Relaxed surfaces of LiGaP2S6 (P312)

Miller indices refer to the conventional cell with roughly a = 6.0 Å, c = 6.5 Å. A slab's termination, or an adsorbate's site, needn't be the most stable one. Unless it was free, the lattice is the bulk crystal's, which may come from another functional.

A (0001) slab (2 Ga, 2 Li, 4 P and 12 S atoms), relaxed in r2SCAN+rVV10:
20
Lattice="5.962 0 0 -2.981 5.1632 0 0 0 23.7783" pbc="T T F"
S 0.896 1.75 7.008
S -1.913 3.512 7.008
S 1.017 5.064 7.008
P 0 0 7.517
Li 2.981 1.721 8.606
Ga 0 3.442 8.613
P 0 0 9.705
S -0.906 1.748 10.213
S 1.92 3.505 10.213
S -1.015 5.074 10.213
S 0.906 1.748 13.565
S -1.92 3.505 13.565
S 1.015 5.074 13.565
P 0 0 14.074
Li 2.981 1.721 15.172
Ga 0 3.442 15.165
P 0 0 16.261
S -0.896 1.75 16.77
S 1.913 3.512 16.77
S -1.017 5.064 16.77

A (0001) slab (3 Ga, 3 Li, 6 P and 18 S atoms), relaxed in r2SCAN+rVV10 with the first 10 atoms held:
30
Lattice="5.962 0 0 -2.981 5.1632 0 0 0 30.2658" pbc="T T F"
S 0.93 1.751 13.518
S -1.929 3.482 13.518
S 1 5.093 13.518
P 0 0 14.031
Li 2.981 1.721 15.133
Ga 0 3.442 15.133
P 0 0 16.235
S -0.93 1.751 16.748
S 1.929 3.482 16.748
S -1 5.093 16.748
S 0.896 1.75 7.008
S -1.913 3.512 7.008
S 1.017 5.064 7.008
P 0 0 7.517
Li 2.981 1.721 8.606
Ga 0 3.442 8.613
P 0 0 9.705
S -0.906 1.748 10.213
S 1.92 3.505 10.213
S -1.015 5.074 10.213
S 0.906 1.748 20.053
S -1.92 3.505 20.053
S 1.015 5.074 20.053
P 0 0 20.561
Li 2.981 1.721 21.66
Ga 0 3.442 21.653
P 0 0 22.748
S -0.896 1.75 23.258
S 1.913 3.512 23.258
S -1.017 5.064 23.258
